Relaxed crystal structures

Pt2Au13 (P-1), relaxed in r2SCAN:
{"group": "P-1", "cell": {"a": 4.996, "b": 7.124, "c": 7.65, "alpha": 107.46, "beta": 95.94, "gamma": 90.62}, "sites": [["Pt", "2i", 0.0661, 0.1305, 0.3993], ["Au", "1a", 0, 0, 0], ["Au", "2i", 0.1329, 0.2617, 0.7935], ["Au", "2i", 0.1984, 0.395, 0.1994], ["Au", "2i", 0.2636, 0.5302, 0.5984], ["Au", "2i", 0.3325, 0.6631, 0.0019], ["Au", "2i", 0.3967, 0.8014, 0.4035], ["Au", "2i", 0.4663, 0.9311, 0.7988]]}

La2Au5Ge3 (P4mm), relaxed in r2SCAN:
{"group": "P4mm", "cell": {"a": 4.488, "c": 10.576}, "sites": [["La", "1a", 0, 0, 0.995], ["La", "1b", 0.5, 0.5, 0.4951], ["Au", "2c", 0.5, 0, 0.2489], ["Au", "2c", 0.5, 0, 0.734], ["Au", "1b", 0.5, 0.5, 0.8924], ["Ge", "1b", 0.5, 0.5, 0.1239], ["Ge", "1a", 0, 0, 0.3797], ["Ge", "1a", 0, 0, 0.6144]]}

Au8Zn2Sb (C2/m), relaxed in r2SCAN:
{"group": "C2/m", "cell": {"a": 15.861, "b": 3.901, "c": 6.606, "beta": 105.47}, "sites": [["Au", "4i", 0.0984, 0, 0.4564], ["Au", "4i", 0.1767, 0, 0.9356], ["Au", "4i", 0.3264, 0, 0.746], ["Au", "4i", 0.4555, 0, 0.2794], ["Zn", "4i", 0.2915, 0, 0.3314], ["Sb", "2a", 0, 0, 0]]}

Au8Zn2Sb (R-3c), relaxed in r2SCAN:
{"group": "R-3c", "cell": {"a": 7.924, "c": 43.258}, "sites": [["Au", "36f", 0.3142, 0.2829, 0.0222], ["Au", "36f", 0.6119, 0.6637, 0.0521], ["Au", "12c", 0, 0, 0.0678], ["Au", "12c", 0, 0, 0.2188], ["Zn", "6b", 0, 0, 0], ["Zn", "18e", 0.3203, 0, 0.25], ["Sb", "12c", 0, 0, 0.1552]]}

Pd3Au13 (Amm2), relaxed in r2SCAN:
{"group": "Amm2", "cell": {"a": 8.158, "b": 8.094, "c": 8.241}, "sites": [["Pd", "2a", 0, 0, 0], ["Pd", "4c", 0.25, 0, 0.253], ["Au", "2a", 0, 0, 0.4994], ["Au", "2b", 0.5, 0, 0.0051], ["Au", "2b", 0.5, 0, 0.5006], ["Au", "4c", 0.2478, 0, 0.7522], ["Au", "4d", 0, 0.2446, 0.2503], ["Au", "4e", 0.5, 0.2475, 0.2526], ["Au", "8f", 0.2476, 0.2472, 0.0023]]}

Pd3Au13 (C2/m), relaxed in r2SCAN:
{"group": "C2/m", "cell": {"a": 9.017, "b": 4.117, "c": 14.731, "beta": 95.72}, "sites": [["Pd", "4i", 0.251, 0, 0.2518], ["Pd", "2d", 0, 0.5, 0.5], ["Au", "2a", 0, 0, 0], ["Au", "4i", 0.6279, 0, 0.1278], ["Au", "4i", 0.8753, 0, 0.3761], ["Au", "4i", 0.3132, 0, 0.0647], ["Au", "4i", 0.5633, 0, 0.3141], ["Au", "4i", 0.8124, 0, 0.562], ["Au", "4i", 0.0609, 0, 0.8095]]}

Au8Sn3 (P-1), relaxed in r2SCAN:
{"group": "P-1", "cell": {"a": 3.95, "b": 5.85, "c": 9.961, "alpha": 91.59, "beta": 89.42, "gamma": 82.46}, "sites": [["Au", "2i", 0.2337, -0.0154, 0.2875], ["Au", "2i", 0.2115, 0.233, 0.5435], ["Au", "2i", 0.1885, 0.3252, 0.8219], ["Au", "2i", 0.4099, 0.3329, 0.0912], ["Sn", "1a", 0, 0, 0], ["Sn", "2i", 0.6843, 0.3227, 0.3511]]}

Au8Sn3 (R-3c), relaxed in r2SCAN:
{"group": "R-3c", "cell": {"a": 8.368, "c": 42.74}, "sites": [["Au", "36f", 0.3568, 0.3073, 0.0147], ["Au", "36f", 0.6432, 0.6731, 0.051], ["Au", "12c", 0, 0, 0.0678], ["Au", "12c", 0, 0, 0.2163], ["Sn", "6b", 0, 0, 0], ["Sn", "18e", 0.3184, 0, 0.25], ["Sn", "12c", 0, 0, 0.1463]]}

La3Au9In2 (Immm), relaxed in r2SCAN:
{"group": "Immm", "cell": {"a": 4.661, "b": 9.659, "c": 13.979}, "sites": [["La", "2a", 0, 0, 0], ["La", "4i", 0, 0, 0.285], ["Au", "2d", 0.5, 0, 0.5], ["Au", "8l", 0, 0.2929, 0.14], ["Au", "8l", 0, 0.3599, 0.3444], ["In", "4h", 0, 0.1812, 0.5]]}
